Relaxed surfaces of VCuTl2Se4 (P2/c)

Miller indices refer to the conventional cell with roughly a = 7.2 Å, b = 5.5 Å, c = 12.0 Å, beta = 118.7°. A slab's termination, or an adsorbate's site, needn't be the most stable one. Unless it was free, the lattice is the bulk crystal's, which may come from another functional.

A (100) slab (4 Cu, 16 Se, 8 Tl and 4 V atoms), relaxed in r2SCAN+rVV10:
32
Lattice="5.4762 0 0 0 12.0071 0 0 0 25.4046" pbc="T T F"
Tl 4.446 5.88 7.415
Tl 1.031 11.884 7.415
Se 4.353 2.503 7.687
Se 1.123 8.507 7.687
Se 1.429 4.843 9.033
Se 4.048 10.847 9.033
V 0.115 3.025 9.53
Cu 2.863 2.978 9.494
Cu 2.614 8.982 9.494
V 5.362 9.028 9.53
Se 1.384 1.192 10.116
Se 4.092 7.195 10.116
Se 4.28 3.548 11.339
Se 1.196 9.552 11.339
Tl 4.139 0.376 11.838
Tl 1.337 6.38 11.838
Tl 1.337 3.068 13.566
Tl 4.139 9.071 13.566
Se 4.28 5.899 14.066
Se 1.196 11.903 14.066
Se 4.092 2.252 15.289
Se 1.384 8.256 15.289
V 5.362 0.419 15.874
Cu 2.614 0.466 15.91
V 0.115 6.423 15.874
Cu 2.863 6.469 15.91
Se 1.429 4.604 16.371
Se 4.048 10.608 16.371
Se 1.123 0.941 17.717
Se 4.353 6.944 17.717
Tl 4.446 3.567 17.99
Tl 1.031 9.571 17.99

A (10-2) slab (4 Cu, 16 Se, 8 Tl and 4 V atoms), relaxed in r2SCAN+rVV10:
32
Lattice="5.4762 0 0 0 13.5831 0 0 0 23.2775" pbc="T T F"
Se 4.194 2.096 7.406
Se 1.282 8.888 7.406
Se 1.261 4.798 7.59
Se 4.215 11.59 7.59
Tl 1.376 0.029 7.664
Tl 4.1 6.82 7.664
Cu 2.715 3.344 8.822
V 5.447 3.355 8.816
V 0.029 10.146 8.816
Cu 2.762 10.135 8.822
Se 1.258 1.956 10.116
Se 4.218 8.748 10.116
Se 4.155 4.613 10.268
Se 1.321 11.405 10.268
Tl 1.344 6.443 10.481
Tl 4.132 13.235 10.481
Tl 4.132 2.607 12.796
Tl 1.344 9.399 12.796
Se 1.321 4.437 13.009
Se 4.155 11.229 13.009
Se 1.258 0.303 13.162
Se 4.218 7.094 13.162
V 0.029 5.696 14.461
Cu 2.762 5.707 14.455
Cu 2.715 12.499 14.455
V 5.447 12.487 14.461
Tl 1.376 2.23 15.613
Tl 4.1 9.022 15.613
Se 4.215 4.252 15.687
Se 1.261 11.044 15.687
Se 4.194 0.163 15.872
Se 1.282 6.955 15.872

A (10-1) slab (4 Cu, 16 Se, 8 Tl and 4 V atoms), relaxed in r2SCAN+rVV10 with the first 14 atoms held:
32
Lattice="5.4762 0 0 0 10.6255 0 0 0 28.8028" pbc="T T F"
Se 4.14 5.458 11.996
Tl 1.352 0.1 12.347
Cu 2.687 7.257 12.624
V 5.419 7.257 12.624
Tl 1.352 3.79 12.902
Se 4.14 9.057 13.253
Se 4.246 2.098 14.389
Se 1.23 6.629 14.414
Se 1.336 10.296 15.55
Tl 4.124 4.938 15.901
V 0.057 1.47 16.179
Cu 2.789 1.47 16.179
Tl 4.124 8.628 16.456
Se 1.336 3.27 16.807
Se 4.283 3.048 7.363
Se 1.34 0.581 8.468
Tl 4.345 5.759 8.876
V 0.099 2.383 9.1
Cu 2.833 2.36 9.113
Tl 4.12 9.672 9.675
Se 1.397 4.176 9.756
Se 1.222 7.852 10.81
Se 4.279 1.795 10.945
Se 1.197 6.933 17.858
Se 4.254 0.876 17.993
Se 4.079 4.552 19.046
Tl 1.357 9.681 19.128
V 5.377 6.345 19.702
Cu 2.643 6.368 19.69
Tl 1.132 2.969 19.926
Se 4.136 8.147 20.335
Se 1.194 5.68 21.44

A (101) slab (6 Cu, 24 Se, 12 Tl and 6 V atoms), relaxed in r2SCAN+rVV10 with the first 30 atoms held:
48
Lattice="5.4762 0 0 0 16.6826 0 0 0 32.0807" pbc="T T F"
Tl 4.124 9.92 11.808
Se 4.246 3.977 11.852
Cu 2.687 13.902 12.645
V 5.419 13.902 12.645
Se 4.246 7.145 13.437
Tl 4.124 1.203 13.481
Se 1.336 9.819 13.704
Se 4.14 12.425 13.849
Tl 1.352 4.359 14.072
Se 1.23 15.099 14.116
V 0.057 8.342 14.908
Cu 2.789 8.342 14.908
Se 1.23 1.585 15.701
Tl 1.352 12.325 15.745
Se 4.14 4.259 15.968
Se 1.336 6.865 16.113
Tl 4.124 15.482 16.335
Se 4.246 9.539 16.38
Cu 2.687 2.782 17.172
V 5.419 2.782 17.172
Tl 4.124 6.764 18.009
Se 4.246 12.707 17.965
Se 1.336 15.381 18.232
Se 4.14 1.305 18.377
Se 1.23 3.978 18.644
Tl 1.352 9.921 18.599
V 0.057 13.904 19.436
Cu 2.789 13.904 19.436
Se 1.23 7.147 20.228
Tl 1.352 1.204 20.273
Tl 4.152 4.143 7.552
Se 4.3 1.556 8.906
Se 1.322 4.39 9.248
Tl 1.239 15.605 9.702
Cu 2.823 2.808 10.33
V 0.081 2.827 10.39
Se 1.212 12.732 11.155
Se 4.129 15.417 11.47
Se 1.374 1.372 11.587
Se 4.102 9.751 20.493
Se 1.348 12.389 20.611
Se 4.265 15.075 20.926
V 5.396 8.297 21.691
Cu 2.653 8.316 21.75
Tl 4.237 12.202 22.379
Se 4.154 6.733 22.833
Se 1.176 9.568 23.175
Tl 1.324 6.98 24.529
